Relaxed point defects in Ca2GeO4 (Pnma)

Each is one defect in a periodic cell, named by the atoms that it adds and removes. Nearby atoms may have rearranged, and its site needn't be the most stable one. Unless it was free, the lattice is the bulk crystal's, which may come from another functional.

One interstitial B atom (BCa32Ge16O64, charge +3), loosely relaxed in r2SCAN:
113
Lattice="0 -6.7777 -10.4765 0 6.7777 -10.4765 11.3875 -6.7777 0" pbc="T T T"
Ca 11.317 -6.722 -20.888
O 1.858 -0.339 -19.554
Ge 1.083 -1.697 -18.682
Ca 5.658 -3.337 -18.34
Ge 10.333 -5.014 -17.806
O 0.615 1.451 -17.296
O 6.926 -1.688 -17.167
O 9.432 -6.354 -17.083
O 3.787 -3.624 -16.865
O 1.092 -1.707 -16.921
O 3.841 0.243 -16.88
O 6.208 -4.999 -16.808
O 9.967 -3.478 -16.713
Ge 4.567 -5.006 -16.066
Ca 11.385 -6.862 -15.701
Ca 3.236 -1.694 -15.736
Ca 8.033 -5.329 -15.633
Ge 7.095 -1.685 -15.434
B 9.79 -3.284 -15.191
O 8.336 -3.009 -14.891
O 5.505 -1.933 -14.681
O 10.177 -4.638 -14.588
O 7.522 -7.144 -14.529
O 4.61 -5.101 -14.306
O 10.846 -8.518 -14.224
O 1.914 -3.11 -14.215
O 1.839 -0.29 -14.247
Ge 1.09 -1.72 -13.459
Ca 5.666 -6.826 -13.062
Ca 2.425 -5.146 -13.132
Ca 5.755 -0.033 -13.136
Ca 2.534 1.621 -13.058
Ca 8.856 -8.497 -13.04
Ca 5.536 -3.4 -12.978
Ca 8.906 -1.549 -12.869
Ge 10.207 -4.911 -12.764
O 9.467 -6.387 -12.143
O 0.459 1.821 -12.085
O 9.518 -10.408 -11.915
O 6.725 -8.508 -11.868
O 0.515 -5.045 -11.915
O 9.405 -3.578 -11.927
O 6.766 -1.729 -11.873
O 0.618 5.077 -11.829
O 1.04 -1.665 -11.704
O 3.763 -6.546 -11.628
O 6.173 -5.109 -11.605
O 3.744 -3.738 -11.592
O 3.875 0.229 -11.648
O 6.243 1.646 -11.607
O 3.814 3.046 -11.588
Ge 4.548 -5.149 -10.837
Ge 4.62 1.639 -10.833
Ca 11.365 -6.714 -10.566
Ca 3.176 -8.535 -10.514
Ca 3.177 -1.697 -10.55
Ca 11.381 -10.111 -10.439
Ca 8.135 -5.052 -10.434
Ca 11.287 -3.356 -10.413
Ca 8.174 1.747 -10.393
Ge 6.762 -8.463 -10.115
Ge 6.777 -1.683 -10.1
O 7.577 -7.052 -9.378
O 5.137 -1.656 -9.37
O 7.543 -9.852 -9.301
O 5.137 -8.416 -9.344
O 10.254 -5.082 -9.291
O 7.513 -3.096 -9.289
O 7.571 -0.284 -9.327
O 10.216 -11.637 -9.06
O 4.65 -5.106 -9.082
O 1.913 -0.205 -9.138
O 4.648 1.71 -9.076
O 10.899 -8.363 -8.98
O 1.804 3.667 -9.025
O 1.869 -3.08 -8.943
O 10.814 -1.639 -8.905
Ge 1.167 -1.573 -8.288
Ca 2.566 -5.207 -8.053
Ca 8.917 -8.386 -7.928
Ca 5.603 -3.345 -7.865
Ca 5.678 0.042 -7.863
Ca 2.489 1.717 -7.925
Ca 5.766 -6.736 -7.824
Ca 8.829 -1.689 -7.783
Ge 10.236 -5.061 -7.53
O 9.399 -6.447 -6.764
O 0.48 1.63 -6.781
O 9.518 -3.646 -6.71
O 6.702 -1.675 -6.611
O 1.229 -1.514 -6.529
O 3.825 0.357 -6.379
O 6.121 -4.965 -6.316
O 3.5 -3.74 -6.256
Ge 4.488 -5.086 -5.577
Ca 1.057 -3.537 -5.647
Ca 11.222 -6.86 -5.341
Ca 8.181 -5.027 -5.211
Ca 3.226 -1.47 -5.205
Ca 0.044 3.324 -5.245
Ge 6.749 -1.767 -4.856
O 10.687 -8.967 -4.141
O 7.721 -7.071 -4.066
O 7.543 -3.141 -4.062
O 5.129 -1.737 -4.094
O 10.324 -5.118 -3.995
O 4.589 -5.166 -3.824
O 1.543 -0.376 -3.787
O 1.98 -3.122 -3.664
Ge 0.921 -1.862 -3.055
Ca 5.656 -3.437 -2.6
Ge 10.289 -5.024 -2.236
O 9.505 -6.408 -1.412

One interstitial B atom (BCa32Ge16O64, charge +1), loosely relaxed in r2SCAN:
113
Lattice="0 -6.7777 -10.4765 0 6.7777 -10.4765 11.3875 -6.7777 0" pbc="T T T"
O 1.881 -0.297 -19.465
Ge 1.095 -1.699 -18.686
Ca 5.645 -3.457 -18.17
Ge 10.387 -5.087 -17.994
O 9.572 -6.45 -17.171
O 9.673 -3.623 -17.239
O 0.615 1.677 -17.221
O 6.779 -1.708 -17.096
O 3.728 -3.677 -16.936
O 1.08 -1.698 -16.929
O 3.864 0.285 -16.849
O 6.402 -5.223 -16.712
Ge 3.405 -5.07 -15.792
Ca 3.199 -1.682 -15.759
Ca 8.507 -4.834 -15.734
Ca 0.058 -3.396 -15.7
Ca 0.062 -0.001 -15.719
B 6.124 -5.694 -15.494
Ge 6.812 -1.655 -15.34
O 7.05 -6.679 -14.921
O 5.179 -5.235 -14.621
O 7.636 -3.054 -14.585
O 5.184 -1.726 -14.585
O 10.412 -5.065 -14.489
O 10.852 -8.449 -14.207
O 1.887 -3.046 -14.175
O 1.883 -0.245 -14.223
Ge 1.095 -1.641 -13.436
Ca 2.4 -5.067 -13.062
Ca 5.787 -3.428 -13.114
Ca 8.907 -1.678 -13.05
Ca 5.691 -0.027 -13.076
Ca 2.539 1.71 -13.116
Ca 8.963 -8.534 -12.932
Ca 5.586 -6.896 -12.938
Ge 10.317 -5.067 -12.728
O 9.509 -6.483 -11.996
O 9.498 -3.679 -11.966
O 0.546 1.714 -11.953
O 9.492 -10.48 -11.92
O 0.502 -5.084 -11.94
O 6.771 -1.72 -11.869
O 6.788 -8.508 -11.827
O 3.853 -3.681 -11.685
O 1.027 -1.672 -11.679
O 1.056 5.051 -11.673
O 3.775 -6.475 -11.602
O 6.219 -5.137 -11.6
O 3.84 0.308 -11.606
O 6.277 1.674 -11.597
O 3.893 3.128 -11.632
Ge 4.59 -5.069 -10.841
Ge 4.645 1.71 -10.847
Ca 3.184 -1.692 -10.558
Ca 3.18 -8.5 -10.484
Ca 11.379 -6.76 -10.465
Ca 0 -3.385 -10.454
Ca 11.331 -3.372 -10.459
Ca 0.015 6.756 -10.465
Ca 8.196 -5.098 -10.427
Ca 8.209 1.665 -10.368
Ge 6.793 -8.537 -10.05
Ge 6.792 -1.695 -10.106
O 5.145 -1.698 -9.378
O 10.366 -11.878 -9.265
O 7.576 -9.927 -9.263
O 5.161 -8.522 -9.304
O 7.574 -7.097 -9.327
O 7.562 -3.11 -9.33
O 7.547 -0.293 -9.302
O 10.297 -5.083 -9.25
O 4.643 -5.095 -9.089
O 1.883 -0.299 -9.059
O 4.664 1.723 -9.092
O 10.865 -8.458 -8.973
O 1.886 -3.11 -9.01
O 1.833 3.681 -9.043
O 10.839 -1.678 -8.94
Ge 1.12 -1.69 -8.239
Ca 2.5 1.703 -8.082
Ca 2.554 -5.099 -7.915
Ca 5.68 -3.402 -7.892
Ca 5.577 0.017 -7.853
Ca 8.904 -8.444 -7.803
Ca 5.722 -6.789 -7.845
Ca 8.867 -1.672 -7.792
Ge 10.296 -5.066 -7.49
O 0.56 1.701 -6.783
O 9.525 -6.464 -6.68
O 9.538 -3.656 -6.693
O 6.681 -1.693 -6.681
O 1.092 -1.674 -6.479
O 3.836 -3.677 -6.377
O 3.758 0.291 -6.441
O 6.258 -5.05 -6.34
Ge 4.621 -5.077 -5.591
Ca 0.139 -3.383 -5.255
Ca 3.168 -1.703 -5.305
Ca 8.24 -5.052 -5.197
Ca 0.056 0.018 -5.229
Ge 6.664 -1.664 -4.947
O 7.565 -7.018 -4.083
O 7.675 -2.825 -4.099
O 5.117 -1.751 -4.083
O 10.332 -5.074 -3.989
O 4.682 -5.081 -3.832
O 10.883 -8.49 -3.747
O 1.907 -3.121 -3.749
O 1.905 -0.325 -3.697
Ge 1.112 -1.731 -2.952
Ca 5.764 -3.424 -2.605
Ge 10.267 -5.107 -2.232
O 9.512 -6.514 -1.449

One interstitial B atom (BCa32Ge16O64, charge +2, atomic moments summing to 0.7 μB), loosely relaxed in r2SCAN:
113
Lattice="0 -6.7777 -10.4765 0 6.7777 -10.4765 11.3875 -6.7777 0" pbc="T T T"
O 1.874 -0.288 -19.465
Ge 1.089 -1.687 -18.683
Ca 5.667 -3.436 -18.219
Ge 10.389 -5.09 -17.981
O 9.569 -6.452 -17.155
O 9.673 -3.623 -17.227
O 0.616 1.675 -17.207
O 6.768 -1.72 -17.096
O 3.706 -3.657 -16.907
O 1.082 -1.697 -16.925
O 3.875 0.293 -16.855
O 6.345 -5.218 -16.708
Ge 3.565 -5.072 -15.86
Ca 3.195 -1.621 -15.754
Ca 8.506 -4.84 -15.73
Ca 0.019 -3.388 -15.715
Ca 0.063 -0.006 -15.705
B 6.099 -5.703 -15.497
Ge 6.799 -1.669 -15.34
O 7.011 -6.638 -14.89
O 5.064 -5.271 -14.665
O 7.608 -3.08 -14.583
O 5.171 -1.743 -14.581
O 10.416 -5.062 -14.49
O 10.878 -8.478 -14.199
O 1.911 -3.123 -14.221
O 1.911 -0.295 -14.217
Ge 1.126 -1.704 -13.449
Ca 5.794 -3.409 -13.082
Ca 8.909 -1.678 -13.058
Ca 5.689 -0.025 -13.073
Ca 2.539 1.711 -13.12
Ca 2.389 -5.073 -12.989
Ca 8.979 -8.538 -12.926
Ca 5.583 -6.921 -12.901
Ge 10.322 -5.064 -12.729
O 9.516 -6.483 -12
O 9.504 -3.675 -11.968
O 0.554 1.714 -11.961
O 9.484 -10.486 -11.915
O 0.486 -5.089 -11.933
O 6.776 -1.716 -11.868
O 6.797 -8.516 -11.825
O 3.862 -3.682 -11.682
O 1.056 -1.725 -11.695
O 1.081 5.097 -11.688
O 3.777 -6.469 -11.59
O 6.225 -5.141 -11.608
O 3.828 0.311 -11.601
O 6.264 1.673 -11.582
O 3.885 3.131 -11.628
Ge 4.602 -5.067 -10.832
Ge 4.63 1.712 -10.84
Ca 3.185 -1.697 -10.552
Ca 3.178 -8.492 -10.476
Ca 11.346 -3.357 -10.479
Ca 0.005 -0.004 -10.492
Ca 11.383 -0.02 -10.454
Ca 11.376 -10.174 -10.442
Ca 8.214 -5.097 -10.425
Ca 8.208 1.664 -10.37
Ge 6.803 -8.532 -10.051
Ge 6.798 -1.696 -10.105
O 5.15 -1.702 -9.378
O 10.355 -11.881 -9.252
O 7.561 -9.932 -9.252
O 5.168 -8.511 -9.306
O 7.587 -7.097 -9.329
O 10.34 -5.086 -9.259
O 7.572 -3.106 -9.329
O 7.533 -0.287 -9.292
O 4.657 -5.088 -9.083
O 1.883 -0.309 -9.058
O 4.636 1.729 -9.077
O 10.864 -8.459 -8.979
O 1.884 -3.116 -9.009
O 1.838 3.694 -9.038
O 10.836 -1.684 -8.94
Ge 1.114 -1.699 -8.239
Ca 2.443 1.7 -8.124
Ca 2.552 -5.097 -7.917
Ca 5.694 -3.399 -7.887
Ca 5.59 0.013 -7.894
Ca 8.91 -8.447 -7.8
Ca 5.738 -6.778 -7.845
Ca 8.872 -1.669 -7.789
Ge 10.308 -5.066 -7.499
O 0.569 1.703 -6.765
O 9.528 -6.462 -6.695
O 9.536 -3.662 -6.707
O 6.666 -1.655 -6.67
O 1.092 -1.676 -6.48
O 3.843 -3.678 -6.381
O 3.7 0.282 -6.431
O 6.267 -5.042 -6.337
Ge 4.631 -5.073 -5.592
Ca 3.159 -1.754 -5.304
Ca 8.241 -5.063 -5.2
Ca 0.139 -3.379 -5.245
Ca 0.022 0.01 -5.245
Ge 6.655 -1.655 -4.937
O 7.56 -7.035 -4.091
O 7.681 -2.802 -4.1
O 5.109 -1.737 -4.076
O 10.323 -5.076 -3.989
O 4.68 -5.08 -3.832
O 10.902 -8.465 -3.741
O 1.929 -3.075 -3.745
O 1.923 -0.254 -3.739
Ge 1.135 -1.674 -2.966
Ca 5.764 -3.43 -2.597
Ge 10.253 -5.112 -2.232
O 9.5 -6.519 -1.448
